Relaxed surfaces of MgAg6Zn6 (R-3)

Miller indices refer to the conventional cell with roughly a = 16.2 Å, c = 2.7 Å. A slab's termination, or an adsorbate's site, needn't be the most stable one. Unless it was free, the lattice is the bulk crystal's, which may come from another functional.

A (13-41) slab (30 Ag, 5 Mg and 30 Zn atoms), relaxed in r2SCAN with the first 15 atoms held:
65
Lattice="9.3533 0 0 -3.5216 9.6948 0 0 0 24.3256" pbc="T T F"
Zn 6.923 6.271 10.284
Zn 5.25 1.406 11.838
Zn 0.641 8.232 11.761
Zn 3.137 8.926 11.826
Ag -0.32 5.581 11.963
Ag 7.758 2.663 12.144
Ag 9.19 0.168 12.174
Mg 1.155 3.205 12.163
Ag 3.905 3.748 12.181
Ag 2.473 6.243 12.152
Ag 2.63 0.83 12.363
Zn 6.414 5.005 12.487
Zn 5.005 7.18 12.5
Zn -1.853 7.874 12.565
Zn 4.74 0.14 14.041
Mg -3.417 9.468 7.206
Zn -0.28 5.007 7.266
Zn 2.172 5.69 7.262
Zn 0.76 7.813 7.348
Ag 8.085 2.287 7.468
Ag 1.512 2.976 7.535
Ag 2.866 0.405 7.638
Ag 4.668 6.667 7.608
Ag 3.13 9.202 7.604
Zn 6.502 4.62 7.719
Ag -1.86 7.19 7.737
Zn 5.448 1.921 7.894
Zn 4.007 4.031 7.953
Zn 2.622 7.282 9.471
Zn 1.222 9.48 9.532
Zn 0.124 6.602 9.579
Mg 0.628 1.499 9.704
Ag -0.842 3.95 9.73
Ag 5.136 8.331 9.842
Ag 7.187 1.096 9.912
Ag 3.406 2.131 9.856
Ag 1.944 4.597 9.903
Ag -1.421 8.855 10.089
Zn 5.884 3.501 10.191
Zn 4.445 5.627 10.282
Zn 7.218 0.784 14.044
Zn 5.779 2.91 14.135
Ag 0.209 7.251 14.236
Ag 0.366 1.814 14.422
Ag 4.477 5.315 14.413
Ag -1.096 4.28 14.47
Ag 3.005 7.775 14.483
Ag 3.152 2.461 14.596
Mg 1.682 4.912 14.622
Zn -1.336 9.503 14.746
Zn 6.92 6.625 14.793
Zn 5.52 8.824 14.854
Zn 7.656 2.38 16.372
Zn 6.215 4.49 16.431
Zn 5.161 1.791 16.607
Ag 0.648 8.916 16.589
Ag -0.556 6.006 16.688
Ag 5.012 6.904 16.722
Ag 3.474 9.439 16.718
Ag 0.798 3.435 16.791
Ag 3.579 4.124 16.858
Zn -1.972 8.293 16.978
Zn 0.138 0.721 17.064
Zn 2.59 1.404 17.06
Mg 2.206 6.638 17.12

A (4-3-11) slab (30 Ag, 5 Mg and 30 Zn atoms), relaxed in r2SCAN:
65
Lattice="9.3533 0 0 3.5216 9.6948 0 0 0 24.9359" pbc="T T F"
Mg 3.498 9.483 7.401
Ag 2.771 0.105 7.472
Ag 10.058 2.507 7.5
Zn 10.009 5.75 7.479
Zn 8.082 7.761 7.551
Ag 5.475 7.087 7.689
Zn 7.543 5.286 7.802
Ag 7.243 2.599 7.977
Zn 5.186 4.415 7.985
Zn 4.662 1.951 8.254
Ag 10.151 9.541 8.326
Zn 2.701 4.273 8.362
Ag 2.727 7.039 8.446
Ag 9.498 4.251 9.625
Zn 9.592 7.245 9.638
Ag 2.317 1.838 9.666
Zn 7.716 9.424 9.673
Mg 8.831 1.52 9.95
Ag 4.978 8.767 9.969
Zn 4.666 6.066 10.135
Zn 7.089 6.981 10.325
Ag 6.755 4.261 10.351
Ag 6.061 1.496 10.674
Zn 4.107 3.617 10.655
Ag 11.561 8.691 10.767
Zn 2.182 5.815 10.853
Zn 8.978 8.736 11.839
Zn 3.557 1.285 11.95
Ag 1.614 3.371 11.933
Ag 8.982 5.828 11.901
Ag 0.86 0.626 12.25
Zn 4.087 7.576 12.374
Mg 8.198 3.205 12.468
Zn 6.477 8.53 12.562
Ag 6.183 5.785 12.686
Ag 7.414 0.583 13.035
Ag 5.429 3.04 13.002
Zn 3.486 5.126 12.986
Zn 10.94 7.369 13.097
Zn 4.861 0.596 14.083
Ag 8.357 7.415 14.168
Zn 2.936 2.794 14.281
Ag 10.336 4.915 14.262
Ag 9.642 2.15 14.584
Zn 3.476 9.124 14.611
Zn 2.377 0.345 14.801
Mg 7.565 4.891 14.986
Ag 5.587 7.339 14.966
Ag 6.899 2.16 15.311
Ag 4.726 4.573 15.269
Zn 2.849 6.682 15.263
Zn 10.326 8.861 15.298
Ag 7.838 9.067 16.49
Zn 4.342 2.138 16.574
Ag 9.767 6.565 16.61
Zn 2.381 4.46 16.682
Zn 1.857 1.996 16.951
Ag 9.154 3.812 16.959
Zn 8.854 1.125 17.133
Ag 5.09 9.019 17.247
Ag 6.339 3.904 17.436
Zn 11.836 8.345 17.385
Zn 6.388 0.661 17.457
Ag 4.272 6.306 17.464
Mg 7.067 6.623 17.535

A (02-21) slab (24 Ag, 4 Mg and 24 Zn atoms), relaxed in r2SCAN with the first 20 atoms held:
52
Lattice="9.3533 0 0 -4.0991 8.4072 0 0 0 24.6315" pbc="T T F"
Ag -0.898 3.265 10.446
Zn 5.836 2.568 10.795
Ag 1.896 3.85 10.807
Zn 0.064 5.871 10.971
Zn 2.559 6.521 11.221
Zn 4.427 4.658 11.397
Zn -2.43 5.308 11.648
Zn 5.25 0.204 11.824
Ag 5.091 7.329 11.811
Ag -1.469 7.915 12.172
Ag 7.758 1.331 12.459
Mg 1.155 1.848 12.624
Ag 3.905 2.365 12.789
Ag -0.32 4.189 13.076
Zn 6.414 3.492 13.425
Ag 2.473 4.775 13.437
Zn 0.641 6.795 13.601
Zn 3.137 7.446 13.851
Zn 5.005 5.582 14.027
Zn -1.853 6.232 14.277
Mg -4.005 8.377 7.24
Ag 2.57 7.981 7.423
Ag 2.739 0.695 7.734
Ag 7.869 2.283 7.844
Ag 1.216 2.981 8.092
Zn 5.303 1.739 8.205
Zn -0.562 4.95 8.348
Zn 1.942 5.541 8.418
Zn 3.763 3.721 8.691
Zn 6.273 4.335 8.813
Zn 0.453 7.557 9.009
Ag 4.418 6.344 9.069
Ag -2.156 6.856 9.411
Ag 7.233 0.401 9.943
Mg 0.657 0.918 9.919
Ag 3.409 1.447 10.242
Zn 5.721 1.061 14.316
Ag -3.732 8.257 14.338
Ag 3.112 0.439 14.716
Ag -0.752 2.314 15.261
Ag 4.693 3.375 15.53
Mg 1.975 2.927 15.664
Ag 0.308 5.147 15.709
Ag 3.1 5.64 16.1
Zn 7.153 4.355 16.213
Zn 1.317 7.599 16.363
Zn 3.817 8.234 16.465
Zn 5.635 6.354 16.566
Zn 6.431 1.844 16.757
Ag 1.097 0.538 16.926
Zn -1.221 6.986 16.876
Ag 3.861 1.206 17.21

A (3-1-21) slab (30 Ag, 5 Mg and 30 Zn atoms), relaxed in r2SCAN with the first 25 atoms held:
65
Lattice="9.2078 0 0 -4.1639 8.9972 0 0 0 26.7648" pbc="T T F"
Ag 1.61 5.236 11.094
Zn 2.15 8.004 11.216
Mg 0.587 2.673 11.585
Zn 4.067 6.339 11.955
Ag 8.771 0.11 12.077
Zn 4.883 1.539 12.192
Ag -0.89 5.494 12.493
Zn -0.092 8.096 12.512
Ag 7.272 2.831 12.798
Ag 3.402 3.851 12.868
Ag 2.357 1.189 13.173
Zn -2.605 7.584 13.155
Zn 5.792 5.143 13.474
Ag 1.904 6.572 13.59
Zn 6.607 0.343 13.712
Mg 0.88 4.01 14.081
Zn 4.361 7.676 14.451
Ag -0.144 1.447 14.573
Zn 5.176 2.876 14.688
Zn 4.365 0.436 15.008
Ag -0.597 6.83 14.989
Ag -1.642 4.168 15.294
Ag 3.696 5.188 15.364
Ag 2.65 2.525 15.669
Zn -2.312 8.92 15.651
Zn -0.045 7.967 7.54
Ag 7.611 2.92 7.713
Zn -0.665 5.489 7.777
Ag 6.462 0.195 7.968
Ag 2.771 1.173 8
Ag -2.55 7.53 8.148
Zn 5.982 5.003 8.257
Zn 5.08 2.591 8.41
Zn 1.744 6.456 8.457
Ag 1.134 3.641 8.583
Mg 0.076 0.939 8.651
Zn 3.578 4.769 8.934
Ag 4.087 7.404 9.408
Zn 4.557 0.328 9.842
Ag -1.216 4.216 10.137
Zn -0.359 6.852 10.171
Ag 7.012 1.547 10.34
Ag 3.099 2.589 10.397
Ag -2.199 8.929 10.649
Zn -2.92 6.337 10.662
Zn 5.409 3.924 10.98
Zn 6.081 6.466 16.027
Ag 2.118 7.835 16.043
Zn 6.788 1.624 16.174
Mg 1.078 5.334 16.689
Zn 4.557 8.883 16.779
Ag 0.164 2.695 16.907
Zn 5.459 4.306 17.369
Ag -0.23 8.257 17.642
Zn 4.732 1.869 17.917
Ag 3.971 6.573 17.946
Ag -1.46 5.61 17.989
Ag 2.957 3.947 18.205
Zn 2.27 1.366 18.334
Zn -2.795 7.948 18.319
Ag 6.662 0.112 18.542
Zn 7.159 2.857 18.616
Zn -0.143 1.101 19.113
Ag 0.377 3.923 19.303
Mg 1.431 6.581 19.278
